Relaxed structures: Sc2SnN

Films of Sc2SnN were cut with (10-10) or (11-20) faces. Each has the bulk's composition, and bare surfaces. Indices refer to the conventional cell of the ordered crystal (P63/mmc). The in-plane lattice was held at the bulk's, and all atoms relaxed.

Sc2SnN (P63/mmc), relaxed in r2SCAN+SOC:
{"group": "P6_3/mmc", "cell": {"a": 3.295, "c": 14.405}, "sites": [["N", "2a", 0, 0, 0], ["Sc", "4f", "1/3", "2/3", 0.582], ["Sn", "2c", "1/3", "2/3", 0.25]]}

The (10-10) surface of Sc2SnN (P63/mmc), 14.1 Å film, relaxed in r2SCAN:
40
Lattice="3.2949 0 0 0 14.4117 0 0 0 26.1767" pbc="T T F"
Sn 0 3.603 6.452
Sc 0 8.465 6.569
Sc 0 13.152 6.569
N 1.647 7.456 7.402
N 1.647 14.162 7.402
Sn 0 10.809 8.182
Sc 0 1.102 8.267
Sc 0 6.104 8.267
Sn 1.647 3.603 9.1
Sc 1.647 8.458 9.357
Sc 1.647 13.159 9.357
N 0 7.221 10.236
N 0 14.396 10.236
Sc 1.647 1.2 11.128
Sc 1.647 6.006 11.128
Sn 1.647 10.809 11.27
Sn 0 3.603 12.141
Sc 0 8.373 12.162
Sc 0 13.244 12.162
N 1.647 0 13.088
N 1.647 7.206 13.088
Sc 0 1.168 14.014
Sc 0 6.038 14.014
Sn 0 10.809 14.036
Sn 1.647 3.603 14.906
Sc 1.647 8.406 15.049
Sc 1.647 13.212 15.049
N 0 0.015 15.941
N 0 7.19 15.941
Sc 1.647 1.252 16.82
Sc 1.647 5.953 16.82
Sn 1.647 10.809 17.077
Sc 0 8.307 17.91
Sc 0 13.31 17.91
Sn 0 3.603 17.994
N 1.647 0.25 18.775
N 1.647 6.956 18.775
Sc 0 1.26 19.608
Sc 0 5.946 19.608
Sn 0 10.809 19.725

The (10-10) surface of Sc2SnN (P63/mmc), 14.1 Å film, relaxed in PBEsol:
40
Lattice="3.2599 0 0 0 14.3619 0 0 0 26.1767" pbc="T T F"
Sn 0 3.59 6.516
Sc 0 8.436 6.641
Sc 0 13.107 6.641
N 1.63 7.412 7.455
N 1.63 14.13 7.455
Sc 0 1.091 8.325
Sc 0 6.09 8.325
Sn 0 10.771 8.26
Sn 1.63 3.59 9.175
Sc 1.63 8.417 9.399
Sc 1.63 13.126 9.399
N 0 7.193 10.268
N 0 14.35 10.268
Sc 1.63 1.186 11.156
Sc 1.63 5.994 11.156
Sn 1.63 10.771 11.268
Sn 0 3.59 12.153
Sc 0 8.344 12.17
Sc 0 13.199 12.17
N 1.63 0 13.088
N 1.63 7.181 13.088
Sc 0 1.163 14.007
Sc 0 6.018 14.007
Sn 0 10.771 14.024
Sn 1.63 3.59 14.908
Sc 1.63 8.367 15.021
Sc 1.63 13.175 15.021
N 0 0.012 15.909
N 0 7.169 15.909
Sc 1.63 1.236 16.777
Sc 1.63 5.945 16.777
Sn 1.63 10.771 17.002
Sn 0 3.59 17.916
Sc 0 8.272 17.851
Sc 0 13.271 17.851
N 1.63 0.232 18.722
N 1.63 6.949 18.722
Sc 0 1.255 19.536
Sc 0 5.926 19.536
Sn 0 10.771 19.661

The (10-10) surface of Sc2SnN (P63/mmc), 14.1 Å film, relaxed in r2SCAN+SOC:
40
Lattice="3.2951 0 0 0 14.4048 0 0 0 26.1767" pbc="T T F"
Sn 0 3.601 6.453
Sc 0 8.461 6.569
Sc 0 13.147 6.569
N 1.648 7.451 7.402
N 1.648 14.156 7.402
Sn 0 10.804 8.179
Sc 0 1.102 8.267
Sc 0 6.101 8.267
Sn 1.648 3.601 9.099
Sc 1.648 8.455 9.357
Sc 1.648 13.152 9.357
N 0 7.218 10.236
N 0 14.389 10.236
Sc 1.648 1.199 11.129
Sc 1.648 6.003 11.129
Sn 1.648 10.804 11.27
Sn 0 3.601 12.14
Sc 0 8.37 12.163
Sc 0 13.237 12.163
N 1.648 0 13.088
N 1.648 7.202 13.088
Sc 0 1.168 14.014
Sc 0 6.035 14.014
Sn 0 10.804 14.037
Sn 1.648 3.601 14.907
Sc 1.648 8.402 15.048
Sc 1.648 13.206 15.048
N 0 0.016 15.941
N 0 7.187 15.941
Sc 1.648 1.253 16.82
Sc 1.648 5.95 16.82
Sn 1.648 10.804 17.077
Sc 0 8.304 17.909
Sc 0 13.303 17.909
Sn 0 3.601 17.998
N 1.648 0.249 18.774
N 1.648 6.953 18.774
Sc 0 1.258 19.608
Sc 0 5.944 19.608
Sn 0 10.804 19.724

The (11-20) surface of Sc2SnN (P63/mmc), 8.2 Å film, relaxed in r2SCAN:
40
Lattice="14.4117 0 0 0 5.7069 0 0 0 19.5208" pbc="T T F"
Sn 10.809 0.726 6.378
Sn 3.603 4.981 6.378
Sc 1.15 1.161 6.512
Sc 6.055 1.161 6.512
Sc 8.356 4.546 6.512
Sc 13.261 4.546 6.512
N 0 2.853 6.729
N 7.206 2.853 6.729
Sn 3.603 1.99 7.888
Sn 10.809 3.716 7.888
N 0 0 8.012
N 7.206 0 8.012
Sc 8.43 1.865 8.135
Sc 13.188 1.865 8.135
Sc 1.224 3.842 8.135
Sc 5.982 3.842 8.135
Sn 10.809 0.847 9.76
Sc 1.206 0.976 9.76
Sc 6 0.976 9.76
N 0 2.853 9.76
N 7.206 2.853 9.76
Sc 8.412 4.731 9.76
Sc 13.206 4.731 9.76
Sn 3.603 4.86 9.76
Sc 8.43 1.865 11.386
Sc 13.188 1.865 11.386
Sc 1.224 3.842 11.386
Sc 5.982 3.842 11.386
N 0 0 11.509
N 7.206 0 11.509
Sn 3.603 1.99 11.632
Sn 10.809 3.716 11.632
N 0 2.853 12.792
N 7.206 2.853 12.792
Sc 1.15 1.161 13.008
Sc 6.055 1.161 13.008
Sc 8.356 4.546 13.008
Sc 13.261 4.546 13.008
Sn 10.809 0.726 13.143
Sn 3.603 4.981 13.143

The (11-20) surface of Sc2SnN (P63/mmc), 8.2 Å film, relaxed in PBEsol:
40
Lattice="14.3619 0 0 0 5.6463 0 0 0 19.5208" pbc="T T F"
Sn 10.771 0.744 6.449
Sn 3.59 4.902 6.449
Sc 1.146 1.14 6.549
Sc 6.035 1.14 6.549
Sc 8.327 4.507 6.549
Sc 13.215 4.507 6.549
N 0 2.823 6.741
N 7.181 2.823 6.741
Sn 3.59 1.969 7.942
Sn 10.771 3.678 7.942
N 0 0 8.038
N 7.181 0 8.038
Sc 8.391 1.849 8.156
Sc 13.152 1.849 8.156
Sc 1.21 3.797 8.156
Sc 5.971 3.797 8.156
Sn 10.771 0.859 9.76
Sc 1.197 0.962 9.76
Sc 5.984 0.962 9.76
N 0 2.823 9.76
N 7.181 2.823 9.76
Sc 8.378 4.685 9.76
Sc 13.165 4.685 9.76
Sn 3.59 4.787 9.76
Sc 8.391 1.849 11.365
Sc 13.152 1.849 11.365
Sc 1.21 3.797 11.365
Sc 5.971 3.797 11.365
N 0 0 11.482
N 7.181 0 11.482
Sn 3.59 1.969 11.579
Sn 10.771 3.678 11.579
N 0 2.823 12.779
N 7.181 2.823 12.779
Sc 1.146 1.14 12.971
Sc 6.035 1.14 12.971
Sc 8.327 4.507 12.971
Sc 13.215 4.507 12.971
Sn 10.771 0.744 13.072
Sn 3.59 4.902 13.072

The (11-20) surface of Sc2SnN (P63/mmc), 8.2 Å film, relaxed in r2SCAN+SOC:
40
Lattice="14.4048 0 0 0 5.7072 0 0 0 19.5208" pbc="T T F"
Sn 10.804 0.725 6.379
Sn 3.601 4.982 6.379
Sc 1.149 1.16 6.511
Sc 6.054 1.16 6.511
Sc 8.351 4.548 6.511
Sc 13.256 4.548 6.511
N 0 2.854 6.729
N 7.202 2.854 6.729
Sn 3.601 1.988 7.889
Sn 10.804 3.72 7.889
N 0 0 8.014
N 7.202 0 8.014
Sc 8.427 1.866 8.134
Sc 13.18 1.866 8.134
Sc 1.225 3.841 8.134
Sc 5.978 3.841 8.134
Sn 10.804 0.848 9.76
Sc 1.206 0.976 9.76
Sc 5.997 0.976 9.76
N 0 2.854 9.76
N 7.202 2.854 9.76
Sc 8.408 4.731 9.76
Sc 13.199 4.731 9.76
Sn 3.601 4.859 9.76
Sc 8.427 1.866 11.387
Sc 13.18 1.866 11.387
Sc 1.225 3.841 11.387
Sc 5.978 3.841 11.387
N 0 0 11.507
N 7.202 0 11.507
Sn 3.601 1.988 11.632
Sn 10.804 3.72 11.632
N 0 2.854 12.791
N 7.202 2.854 12.791
Sc 1.149 1.16 13.01
Sc 6.054 1.16 13.01
Sc 8.351 4.548 13.01
Sc 13.256 4.548 13.01
Sn 10.804 0.725 13.142
Sn 3.601 4.982 13.142
